Relaxed point defects in Ti2GaC (P63/mmc)

Each is one defect in a periodic cell, named by the atoms that it adds and removes. Nearby atoms may have rearranged, and its site needn't be the most stable one. Unless it was free, the lattice is the bulk crystal's, which may come from another functional.

F in place of one C atom (C23FGa24Ti48), relaxed in r2SCAN:
96
Lattice="-9.2041 -5.314 0 9.2041 -5.314 0 0 0 13.3574" pbc="T T T"
C -1.528 -7.982 0
C 1.528 -7.982 0
C -6.149 -5.314 0
C -3.068 -5.314 0
C 0 -5.314 0
C 3.068 -5.314 0
C 6.149 -5.314 0
C -4.602 -2.657 0
C 4.602 -2.657 0
C -1.528 -2.646 0
C 1.528 -2.646 0
F 0 0 0
Ti -3.066 -7.086 1.141
Ti 0 -7.08 1.148
Ti 3.066 -7.086 1.141
Ti -4.603 -4.429 1.141
Ti -1.534 -4.427 1.141
Ti 1.534 -4.427 1.141
Ti 4.603 -4.429 1.141
Ti -3.073 -1.774 1.148
Ti 3.073 -1.774 1.148
Ti -7.591 -4.383 1.194
Ti 7.591 -4.383 1.194
Ti 0 -1.863 1.194
Ga 0 -8.86 3.339
Ga -4.592 -6.201 3.338
Ga -1.538 -6.19 3.338
Ga 1.538 -6.19 3.338
Ga 4.592 -6.201 3.338
Ga -3.074 -3.55 3.338
Ga 0 -3.551 3.349
Ga 3.074 -3.55 3.338
Ga -6.129 -3.539 3.349
Ga 6.129 -3.539 3.349
Ga -1.531 -0.884 3.339
Ga 1.531 -0.884 3.339
Ti -3.068 -7.084 5.537
Ti 0 -7.085 5.534
Ti 3.068 -7.084 5.537
Ti -7.671 -4.429 5.534
Ti -4.601 -4.429 5.537
Ti -1.535 -4.429 5.537
Ti 1.535 -4.429 5.537
Ti 4.601 -4.429 5.537
Ti 7.671 -4.429 5.534
Ti -3.068 -1.771 5.534
Ti 0 -1.771 5.534
Ti 3.068 -1.771 5.534
C -1.533 -7.972 6.679
C 1.533 -7.972 6.679
C -6.137 -5.314 6.679
C -3.068 -5.314 6.679
C 0 -5.314 6.679
C 3.068 -5.314 6.679
C 6.137 -5.314 6.679
C -4.602 -2.657 6.679
C -1.533 -2.656 6.679
C 1.533 -2.656 6.679
C 4.602 -2.657 6.679
C 0 0 6.679
Ti 0 -8.857 7.823
Ti -4.601 -6.199 7.82
Ti -1.535 -6.199 7.82
Ti 1.535 -6.199 7.82
Ti 4.601 -6.199 7.82
Ti -6.136 -3.543 7.824
Ti -3.068 -3.544 7.82
Ti 0 -3.543 7.824
Ti 3.068 -3.544 7.82
Ti 6.136 -3.543 7.824
Ti -1.534 -0.885 7.823
Ti 1.534 -0.885 7.823
Ga -3.074 -7.078 10.019
Ga 0 -7.077 10.009
Ga 3.074 -7.078 10.019
Ga -7.673 -4.43 10.019
Ga -4.592 -4.427 10.019
Ga -1.538 -4.438 10.019
Ga 1.538 -4.438 10.019
Ga 4.592 -4.427 10.019
Ga 7.673 -4.43 10.019
Ga -3.075 -1.775 10.009
Ga 0 -1.768 10.019
Ga 3.075 -1.775 10.009
Ti 0 -8.765 12.164
Ti -4.603 -6.199 12.217
Ti -1.534 -6.201 12.217
Ti 1.534 -6.201 12.217
Ti 4.603 -6.199 12.217
Ti -6.132 -3.54 12.209
Ti -3.066 -3.542 12.217
Ti 0 -3.548 12.209
Ti 3.066 -3.542 12.217
Ti 6.132 -3.54 12.209
Ti -1.613 -0.931 12.164
Ti 1.613 -0.931 12.164
